Relaxed structures from a DFT study of N on Se's site next to Ta on W's site in WSe2 (P63/mmc); 2H polytype, at the measured lattice

They can include metastable forms, forms that only their symmetry keeps from distorting, and reference structures, such as a clean host or a free molecule. Many lattices were held, and may come from another functional. Learned potentials proposed many of the starting structures, and made any amorphous part.

A supercell with the defect (1 N, 47 Se, 1 Ta and 23 W atoms, charge -1, net moment 1 μB), relaxed in r2SCAN:
72
Lattice="-9.846 5.6846 0 -9.846 -5.6846 0 3.282 0 12.96" pbc="T T T"
Se -8.197 -4.741 1.585
Se -13.119 -1.898 1.583
Se -9.836 -1.899 1.583
Se -6.555 -1.899 1.585
Se -3.273 -1.893 1.59
Se -14.764 0.94 1.589
Se -11.477 0.939 1.583
Se -8.194 0.943 1.579
Se -4.914 0.943 1.585
Se -1.633 0.942 1.585
Se -9.838 3.788 1.579
Se -6.555 3.785 1.584
W -13.116 1.891 3.25
W -9.834 1.892 3.244
W -9.836 -3.792 3.252
W -6.555 -3.793 3.254
W -14.759 -0.953 3.254
W -11.475 -0.951 3.252
W -4.913 -0.95 3.256
W -1.627 -0.952 3.254
W -8.195 -0.949 3.252
W -6.556 1.89 3.252
W -3.271 1.892 3.252
W -8.197 4.732 3.251
Se -8.198 -4.744 4.919
Se -13.117 -1.898 4.919
Se -9.837 -1.896 4.92
Se -6.557 -1.898 4.92
Se -3.271 -1.901 4.92
Se -14.758 0.944 4.918
Se -11.471 0.947 4.918
Se -8.202 0.946 4.92
Se -4.916 0.946 4.92
Se -1.631 0.942 4.919
Se -9.836 3.778 4.92
Se -6.557 3.784 4.919
Se -9.852 -3.792 8.031
Se -6.568 -3.801 8.026
Se -14.769 -0.94 8.032
Se -8.233 -0.925 8.035
Se -4.93 -0.941 8.031
Se -6.595 1.912 8.038
Se -3.273 1.908 8.025
Se -1.619 -0.992 8.053
Se -11.459 -0.871 8.062
Se -13.077 1.898 8.055
Se -8.255 4.673 8.063
N -9.882 1.916 8.786
W -8.219 -4.745 9.694
W -13.129 -1.879 9.696
W -9.855 -1.902 9.702
W -6.57 -1.903 9.689
W -3.297 -1.886 9.704
W -14.772 0.947 9.696
W -1.644 0.95 9.695
Ta -8.326 1.016 9.723
W -4.917 0.957 9.689
W -6.562 3.803 9.706
W -11.402 1.035 9.754
W -9.882 3.671 9.751
Se -9.85 -3.793 11.362
Se -6.571 -3.793 11.354
Se -8.206 -0.965 11.37
Se -14.763 -0.935 11.364
Se -11.49 -0.928 11.36
Se -4.939 -0.935 11.356
Se -1.652 -0.935 11.37
Se -13.141 1.902 11.37
Se -6.547 1.908 11.369
Se -3.279 1.904 11.355
Se -8.224 4.734 11.36
Se -9.88 1.917 11.606

A supercell with the defect (1 N, 47 Se, 1 Ta and 23 W atoms, charge -1, net moment 1 μB), relaxed in HSE06:
72
Lattice="-9.846 5.6846 0 -9.846 -5.6846 0 3.282 0 12.96" pbc="T T T"
Se -8.195 -4.741 1.597
Se -13.118 -1.899 1.596
Se -9.834 -1.898 1.595
Se -6.552 -1.899 1.597
Se -3.271 -1.894 1.601
Se -14.762 0.941 1.601
Se -11.475 0.941 1.593
Se -8.192 0.943 1.592
Se -4.912 0.942 1.598
Se -1.63 0.942 1.596
Se -9.835 3.788 1.593
Se -6.553 3.785 1.596
W -13.114 1.891 3.249
W -9.833 1.892 3.244
W -9.834 -3.792 3.252
W -6.553 -3.793 3.254
W -14.758 -0.953 3.254
W -11.474 -0.95 3.251
W -4.911 -0.951 3.255
W -1.626 -0.952 3.254
W -8.193 -0.949 3.251
W -6.554 1.891 3.251
W -3.269 1.892 3.252
W -8.194 4.732 3.251
Se -8.196 -4.743 4.906
Se -13.115 -1.898 4.906
Se -9.835 -1.896 4.906
Se -6.555 -1.898 4.908
Se -3.268 -1.901 4.908
Se -14.756 0.945 4.905
Se -11.47 0.947 4.904
Se -8.199 0.946 4.906
Se -4.913 0.946 4.906
Se -1.629 0.943 4.906
Se -9.834 3.78 4.907
Se -6.555 3.784 4.907
Se -9.854 -3.793 8.042
Se -6.57 -3.802 8.041
Se -14.77 -0.939 8.043
Se -8.235 -0.931 8.049
Se -4.933 -0.941 8.043
Se -6.592 1.913 8.05
Se -3.274 1.909 8.039
Se -1.622 -0.991 8.066
Se -11.462 -0.872 8.076
Se -13.082 1.898 8.069
Se -8.256 4.675 8.075
N -9.885 1.915 8.797
W -8.223 -4.745 9.695
W -13.131 -1.878 9.697
W -9.859 -1.905 9.703
W -6.57 -1.903 9.69
W -3.301 -1.885 9.705
W -14.773 0.946 9.698
W -1.645 0.949 9.695
Ta -8.329 1.018 9.723
W -4.917 0.956 9.689
W -6.562 3.805 9.706
W -11.404 1.036 9.756
W -9.884 3.67 9.751
Se -6.573 -3.794 11.342
Se -11.49 -0.927 11.348
Se -4.942 -0.934 11.345
Se -3.28 1.904 11.342
Se -8.226 4.732 11.346
Se -9.853 -3.796 11.35
Se -8.209 -0.967 11.357
Se -14.765 -0.935 11.353
Se -1.654 -0.938 11.357
Se -13.143 1.903 11.358
Se -6.547 1.909 11.356
Se -9.885 1.918 11.595

A supercell with the defect (1 N, 47 Se, 1 Ta and 23 W atoms, charge -1, net moment 1 μB), relaxed in PBEsol:
72
Lattice="-9.846 5.6846 0 -9.846 -5.6846 0 3.282 0 12.96" pbc="T T T"
Se -8.195 -4.74 1.582
Se -13.118 -1.9 1.58
Se -9.833 -1.9 1.579
Se -6.552 -1.9 1.583
Se -3.271 -1.894 1.583
Se -14.762 0.939 1.582
Se -11.476 0.939 1.575
Se -8.191 0.942 1.575
Se -4.91 0.942 1.582
Se -1.63 0.943 1.582
Se -9.835 3.789 1.574
Se -6.552 3.784 1.58
W -13.114 1.891 3.247
W -9.832 1.892 3.242
W -8.194 4.732 3.25
W -9.833 -3.792 3.253
W -6.552 -3.794 3.254
W -14.757 -0.953 3.254
W -11.473 -0.952 3.25
W -4.909 -0.951 3.256
W -1.626 -0.952 3.253
W -8.193 -0.949 3.251
W -6.552 1.89 3.251
W -3.269 1.892 3.253
Se -8.196 -4.744 4.923
Se -13.115 -1.898 4.923
Se -9.835 -1.896 4.924
Se -6.555 -1.899 4.923
Se -3.268 -1.903 4.924
Se -14.756 0.944 4.922
Se -11.471 0.946 4.917
Se -8.199 0.946 4.92
Se -4.913 0.945 4.924
Se -1.629 0.942 4.922
Se -9.834 3.779 4.92
Se -6.556 3.783 4.922
Se -9.855 -3.792 8.028
Se -6.57 -3.802 8.023
Se -1.623 -0.986 8.05
Se -14.771 -0.939 8.029
Se -8.233 -0.928 8.032
Se -4.933 -0.941 8.028
Se -6.594 1.913 8.035
Se -3.276 1.91 8.021
Se -11.464 -0.873 8.062
Se -13.084 1.897 8.053
Se -8.256 4.677 8.061
N -9.886 1.917 8.794
W -8.221 -4.744 9.694
W -13.131 -1.88 9.697
W -9.856 -1.903 9.703
W -6.573 -1.904 9.689
W -3.3 -1.885 9.704
W -14.775 0.948 9.698
Ta -8.325 1.014 9.724
W -4.919 0.958 9.688
W -1.649 0.951 9.695
W -9.886 3.673 9.749
W -6.562 3.803 9.707
W -11.406 1.036 9.754
Se -9.853 -3.794 11.365
Se -6.574 -3.792 11.358
Se -8.207 -0.965 11.374
Se -14.764 -0.935 11.368
Se -11.491 -0.927 11.363
Se -4.941 -0.934 11.359
Se -1.654 -0.935 11.373
Se -13.143 1.903 11.374
Se -6.549 1.908 11.373
Se -3.282 1.904 11.359
Se -8.227 4.733 11.362
Se -9.883 1.918 11.61

A supercell with the defect (1 N, 47 Se, 1 Ta and 23 W atoms, charge -1, net moment 1 μB), relaxed in RPBE:
72
Lattice="-9.846 5.6846 0 -9.846 -5.6846 0 3.282 0 12.96" pbc="T T T"
Se -8.197 -4.738 1.563
Se -13.12 -1.895 1.561
Se -9.836 -1.896 1.561
Se -6.555 -1.896 1.563
Se -3.273 -1.891 1.568
Se -14.763 0.943 1.566
Se -11.477 0.943 1.56
Se -8.195 0.947 1.557
Se -4.913 0.946 1.563
Se -1.632 0.944 1.563
Se -9.838 3.79 1.557
Se -6.556 3.788 1.562
W -9.833 1.895 3.247
W -9.835 -3.789 3.254
W -6.555 -3.79 3.256
W -14.759 -0.95 3.256
W -11.475 -0.947 3.254
W -8.194 -0.945 3.254
W -4.912 -0.947 3.258
W -1.627 -0.95 3.257
W -13.114 1.894 3.252
W -6.556 1.893 3.253
W -3.27 1.896 3.254
W -8.197 4.735 3.253
Se -8.198 -4.741 4.945
Se -13.117 -1.895 4.945
Se -9.836 -1.893 4.945
Se -6.557 -1.895 4.945
Se -3.271 -1.898 4.947
Se -14.758 0.948 4.943
Se -8.202 0.95 4.947
Se -4.915 0.95 4.944
Se -1.631 0.946 4.944
Se -11.47 0.951 4.945
Se -9.835 3.78 4.948
Se -6.557 3.786 4.944
Se -9.853 -3.796 8.006
Se -6.568 -3.804 8.001
Se -1.62 -0.99 8.025
Se -14.769 -0.942 8.007
Se -11.461 -0.877 8.036
Se -8.232 -0.931 8.008
Se -4.931 -0.944 8.006
Se -13.082 1.894 8.029
Se -6.591 1.909 8.011
Se -3.275 1.905 8
Se -8.254 4.674 8.037
N -9.883 1.913 8.763
W -8.219 -4.748 9.692
W -13.129 -1.884 9.695
W -9.855 -1.906 9.7
W -6.572 -1.907 9.687
W -3.297 -1.888 9.702
W -14.773 0.945 9.696
W -1.647 0.946 9.693
W -11.407 1.03 9.748
Ta -8.319 1.009 9.718
W -4.917 0.955 9.687
W -9.884 3.673 9.744
W -6.561 3.8 9.704
Se -9.85 -3.798 11.384
Se -6.572 -3.796 11.378
Se -8.206 -0.968 11.392
Se -14.762 -0.939 11.387
Se -11.489 -0.931 11.381
Se -4.939 -0.937 11.379
Se -1.652 -0.939 11.392
Se -13.141 1.899 11.392
Se -6.548 1.905 11.392
Se -3.28 1.9 11.379
Se -8.224 4.73 11.38
Se -9.88 1.914 11.618

A supercell with the defect (1 N, 79 Se, 1 Ta and 39 W atoms, charge -1, net moment 1 μB), relaxed in r2SCAN:
120
Lattice="6.564 -11.3692 0 3.282 0 12.96 -11.487 -8.5269 0" pbc="T T T"
Se -3.291 -18.951 1.577
Se -4.933 -16.106 1.575
Se -1.651 -16.106 1.58
Se -6.575 -13.263 1.576
Se -3.292 -13.262 1.578
Se -0.014 -13.264 1.58
Se 3.269 -13.268 1.578
Se -8.218 -10.426 1.584
Se -4.931 -10.423 1.58
Se -1.652 -10.422 1.577
Se 1.627 -10.424 1.577
Se 4.912 -10.426 1.575
Se -6.574 -7.574 1.586
Se -3.295 -7.577 1.579
Se -0.013 -7.582 1.579
Se 3.271 -7.582 1.575
Se -4.935 -4.739 1.582
Se -1.653 -4.741 1.58
Se 1.631 -4.74 1.578
Se -0.01 -1.899 1.578
W -4.933 -18.002 3.241
W -1.653 -18.001 3.249
W -6.574 -15.158 3.242
W -3.293 -15.157 3.244
W -0.011 -15.159 3.248
W -8.215 -12.319 3.248
W -4.933 -12.316 3.247
W -1.653 -12.314 3.248
W 1.63 -12.318 3.245
W 4.912 -12.32 3.243
W -9.857 -9.475 3.246
W -6.573 -9.475 3.246
W -3.291 -9.474 3.243
W -0.013 -9.477 3.247
W 3.271 -9.477 3.242
W -1.653 -6.636 3.248
W 1.63 -6.635 3.244
W -3.293 -3.792 3.247
W -0.01 -3.794 3.245
W -4.931 -6.633 3.252
Se -3.295 -18.949 4.911
Se -4.935 -16.107 4.907
Se -1.654 -16.106 4.913
Se -6.573 -13.265 4.913
Se -3.294 -13.263 4.914
Se -0.012 -13.264 4.914
Se 3.272 -13.265 4.912
Se -8.214 -10.422 4.913
Se -4.929 -10.419 4.914
Se -1.657 -10.42 4.917
Se 1.631 -10.423 4.911
Se 4.913 -10.424 4.907
Se -6.575 -7.582 4.916
Se -3.292 -7.588 4.918
Se -0.01 -7.583 4.914
Se 3.273 -7.582 4.908
Se -4.934 -4.739 4.916
Se -1.651 -4.741 4.914
Se 1.631 -4.741 4.912
Se -0.011 -1.898 4.91
Se -1.624 -18.005 8.043
Se -3.275 -15.152 8.038
Se 0.007 -15.17 8.035
Se 3.29 -15.172 8.038
Se -1.653 -12.295 8.045
Se 1.645 -12.313 8.037
Se 4.934 -12.318 8.033
Se -0.016 -9.461 8.045
Se 3.296 -9.463 8.034
Se 6.579 -9.472 8.037
Se 1.651 -6.625 8.036
Se 4.945 -6.612 8.038
Se 0.006 -3.803 8.035
Se 3.305 -3.778 8.04
Se 1.659 -0.946 8.037
Se -4.877 -12.236 8.069
Se -6.498 -9.47 8.066
Se -4.886 -6.683 8.065
Se -1.677 -6.7 8.069
N -3.301 -9.455 8.797
W -1.636 -16.108 9.705
W 1.648 -16.112 9.704
W -3.276 -13.268 9.713
W 0.012 -13.274 9.699
W 3.29 -13.266 9.697
Ta -1.744 -10.353 9.735
W 1.662 -10.417 9.699
W 4.937 -10.419 9.698
W 8.217 -10.421 9.704
W -6.558 -7.576 9.722
W 0.019 -7.569 9.712
W 3.298 -7.567 9.7
W 6.577 -7.577 9.703
W -1.637 -4.75 9.703
W 1.658 -4.733 9.701
W 4.944 -4.718 9.706
W 0.011 -1.899 9.697
W 3.294 -1.89 9.707
W -4.821 -10.334 9.762
W -3.298 -7.7 9.762
Se -1.639 -17.996 11.379
Se -3.276 -15.16 11.376
Se 0.009 -15.162 11.368
Se 3.292 -15.16 11.362
Se -4.911 -12.295 11.373
Se -1.626 -12.335 11.38
Se 1.651 -12.315 11.358
Se 4.934 -12.318 11.361
Se -6.561 -9.473 11.384
Se 0.033 -9.465 11.38
Se 3.3 -9.467 11.361
Se 6.573 -9.473 11.368
Se -4.913 -6.623 11.383
Se -1.642 -6.639 11.37
Se 1.661 -6.621 11.371
Se 4.94 -6.621 11.366
Se 0.009 -3.795 11.363
Se 3.296 -3.784 11.368
Se 1.647 -0.948 11.368
Se -3.301 -9.455 11.616
